Relaxed structures: GaTe

Films of GaTe with (001) faces were cut to different thicknesses. Each has the bulk's composition, and bare surfaces. The in-plane lattice was held at the bulk's, and all atoms relaxed.

GaTe (Fm-3m), relaxed in r2SCAN-L (VASP):
{"group": "Fm-3m", "cell": {"a": 5.876}, "sites": [["Ga", "4a", 0, 0, 0], ["Te", "4b", 0, 0, 0.5]]}

The (001) surface of GaTe (Fm-3m), 8.7 Å film, relaxed in r2SCAN (VASP):
6
Lattice="4.1448 0 0 0 4.1448 0 0 0 18.805" pbc="T T F"
Te 0 0 6.259
Ga 2.072 2.072 6.55
Ga 0 0 9.403
Te 2.072 2.072 9.403
Ga 2.072 2.072 12.255
Te 0 0 12.546

The (001) surface of GaTe (Fm-3m), 8.7 Å film, relaxed in PBEsol (GPAW):
6
Lattice="4.0996 0 0 0 4.0996 0 0 0 18.805" pbc="T T F"
Te 0 0 6.302
Ga 2.05 2.05 6.574
Ga 0 0 9.403
Te 2.05 2.05 9.403
Ga 2.05 2.05 12.231
Te 0 0 12.503

The (001) surface of GaTe (Fm-3m), 8.7 Å film, relaxed in r2SCAN-L (VASP):
6
Lattice="4.156 0 0 0 4.156 0 0 0 18.805" pbc="T T F"
Te 0 0 6.249
Ga 2.078 2.078 6.528
Ga 0 0 9.403
Te 2.078 2.078 9.403
Ga 2.078 2.078 12.277
Te 0 0 12.556

The (001) surface of GaTe (Fm-3m), 11.6 Å film, relaxed in r2SCAN (VASP):
8
Lattice="4.1448 0 0 0 4.1448 0 0 0 21.7076" pbc="T T F"
Te 0 0 6.003
Ga 2.072 2.072 6.464
Ga 0 0 8.819
Te 2.072 2.072 9.233
Te 0 0 12.475
Ga 2.072 2.072 12.889
Ga 0 0 15.243
Te 2.072 2.072 15.705

The (001) surface of GaTe (Fm-3m), 11.6 Å film, relaxed in PBEsol (GPAW):
8
Lattice="4.0996 0 0 0 4.0996 0 0 0 21.7076" pbc="T T F"
Te 0 0 6.157
Ga 2.05 2.05 6.61
Ga 0 0 8.978
Te 2.05 2.05 9.367
Te 0 0 12.341
Ga 2.05 2.05 12.73
Ga 0 0 15.098
Te 2.05 2.05 15.55

The (001) surface of GaTe (Fm-3m), 14.5 Å film, relaxed in r2SCAN (VASP):
10
Lattice="4.1448 0 0 0 4.1448 0 0 0 24.6101" pbc="T T F"
Te 0 0 6.089
Ga 2.072 2.072 6.456
Ga 0 0 9.062
Te 2.072 2.072 9.25
Te 0 0 12.305
Ga 2.072 2.072 12.305
Te 2.072 2.072 15.36
Ga 0 0 15.548
Ga 2.072 2.072 18.154
Te 0 0 18.521

The (001) surface of GaTe (Fm-3m), 14.5 Å film, relaxed in PBEsol (GPAW):
10
Lattice="4.0996 0 0 0 4.0996 0 0 0 24.6101" pbc="T T F"
Te 0 0 6.197
Ga 2.05 2.05 6.545
Ga 0 0 9.148
Te 2.05 2.05 9.325
Te 0 0 12.305
Ga 2.05 2.05 12.305
Te 2.05 2.05 15.285
Ga 0 0 15.462
Ga 2.05 2.05 18.065
Te 0 0 18.413

The (001) surface of GaTe (Fm-3m), 17.4 Å film, relaxed in r2SCAN (VASP):
12
Lattice="4.1448 0 0 0 4.1448 0 0 0 27.5126" pbc="T T F"
Te 0 0 5.757
Ga 2.072 2.072 6.208
Ga 0 0 8.585
Te 2.072 2.072 8.979
Te 0 0 12.159
Ga 2.072 2.072 12.539
Ga 0 0 14.974
Te 2.072 2.072 15.353
Te 0 0 18.534
Ga 2.072 2.072 18.928
Ga 0 0 21.304
Te 2.072 2.072 21.756

The (001) surface of GaTe (Fm-3m), 17.4 Å film, relaxed in PBEsol (GPAW):
12
Lattice="4.0996 0 0 0 4.0996 0 0 0 27.5126" pbc="T T F"
Te 0 0 6.052
Ga 2.05 2.05 6.481
Ga 0 0 8.894
Te 2.05 2.05 9.242
Te 0 0 12.183
Ga 2.05 2.05 12.499
Ga 0 0 15.014
Te 2.05 2.05 15.329
Te 0 0 18.27
Ga 2.05 2.05 18.618
Ga 0 0 21.032
Te 2.05 2.05 21.46

The (001) surface of GaTe (Fm-3m), 17.4 Å film, relaxed in r2SCAN-L (VASP):
12
Lattice="4.156 0 0 0 4.156 0 0 0 27.5126" pbc="T T F"
Te 0 0 5.763
Ga 2.078 2.078 6.215
Ga 0 0 8.598
Te 2.078 2.078 8.989
Te 0 0 12.159
Ga 2.078 2.078 12.523
Ga 0 0 14.989
Te 2.078 2.078 15.354
Te 0 0 18.524
Ga 2.078 2.078 18.914
Ga 0 0 21.297
Te 2.078 2.078 21.75
